Relaxed crystal structures

CaPdH (P4/mmm), relaxed in r2SCAN:
{"group": "P4/mmm", "cell": {"a": 3.518, "c": 3.687}, "sites": [["Ca", "1d", 0.5, 0.5, 0.5], ["Pd", "1a", 0, 0, 0], ["H", "1b", 0, 0, 0.5]]}

CaPd2H2 (Imm2), relaxed in r2SCAN:
{"group": "Imm2", "cell": {"a": 3.455, "b": 3.633, "c": 9.993}, "sites": [["Ca", "2a", 0, 0, 0], ["Pd", "2a", 0, 0, 0.3169], ["Pd", "2a", 0, 0, 0.6775], ["H", "2a", 0, 0, 0.5003], ["H", "2b", 0, 0.5, 0.2933]]}

CaPd2H2 (P6/mmm), relaxed in r2SCAN:
{"group": "P6/mmm", "cell": {"a": 4.668, "c": 3.491}, "sites": [["Ca", "1a", 0, 0, 0], ["Pd", "2d", "1/3", "2/3", 0.5], ["H", "2c", "1/3", "2/3", 0]]}

CaPd2H2 (Immm), relaxed in r2SCAN:
{"group": "Immm", "cell": {"a": 3.919, "b": 3.503, "c": 9.242}, "sites": [["Ca", "2a", 0, 0, 0], ["Pd", "4i", 0, 0, 0.3262], ["H", "4j", 0, 0.5, 0.3398]]}

CaPd2H (I4/mmm), relaxed in r2SCAN:
{"group": "I4/mmm", "cell": {"a": 3.481, "c": 9.891}, "sites": [["Ca", "2a", 0, 0, 0], ["Pd", "4e", 0, 0, 0.3208], ["H", "2b", 0, 0, 0.5]]}

CaPd2Be2 (I4/mmm), relaxed in r2SCAN:
{"group": "I4/mmm", "cell": {"a": 4.021, "c": 9.771}, "sites": [["Ca", "2a", 0, 0, 0], ["Be", "4d", 0, 0.5, 0.25], ["Pd", "4e", 0, 0, 0.3583]]}

Ca2Pd2NH (Pmmm), relaxed in r2SCAN:
{"group": "Pmmm", "cell": {"a": 3.952, "b": 3.525, "c": 6.899}, "sites": [["Ca", "2t", 0.5, 0.5, 0.2386], ["Pd", "1a", 0, 0, 0], ["Pd", "1c", 0, 0, 0.5], ["N", "1b", 0.5, 0, 0], ["H", "1g", 0, 0.5, 0.5]]}

CaPd2H (Fd-3m), relaxed in r2SCAN:
{"group": "Fd-3m", "origin": 2, "cell": {"a": 8.009}, "sites": [["Ca", "8a", 0.125, 0.125, 0.125], ["Pd", "16d", 0.5, 0.5, 0.5], ["H", "8b", 0.375, 0.375, 0.375]]}

CaPdH (Cmcm), relaxed in r2SCAN:
{"group": "Cmcm", "cell": {"a": 3.713, "b": 10.695, "c": 4.805}, "sites": [["Ca", "4c", 0, 0.1359, 0.25], ["Pd", "4c", 0, 0.4147, 0.25], ["H", "4c", 0, 0.9019, 0.25]]}

CaPdH (Pmma), relaxed in r2SCAN:
{"group": "Pmma", "cell": {"a": 5.084, "b": 3.541, "c": 5.048}, "sites": [["Ca", "2f", 0.25, 0.5, 0.7562], ["Pd", "2e", 0.25, 0, 0.2694], ["H", "2a", 0, 0, 0]]}

Ca3Pd3H2 (P4/mmm), relaxed in r2SCAN:
{"group": "P4/mmm", "cell": {"a": 3.552, "c": 10.646}, "sites": [["Ca", "2h", 0.5, 0.5, 0.1712], ["Ca", "1d", 0.5, 0.5, 0.5], ["Pd", "1a", 0, 0, 0], ["Pd", "2g", 0, 0, 0.345], ["H", "2g", 0, 0, 0.1709]]}

NaCa2Pd3H2 (P4/mmm), relaxed in r2SCAN:
{"group": "P4/mmm", "cell": {"a": 3.56, "c": 10.055}, "sites": [["Ca", "2h", 0.5, 0.5, 0.1845], ["Na", "1d", 0.5, 0.5, 0.5], ["Pd", "1a", 0, 0, 0], ["Pd", "2g", 0, 0, 0.3575], ["H", "2g", 0, 0, 0.1791]]}
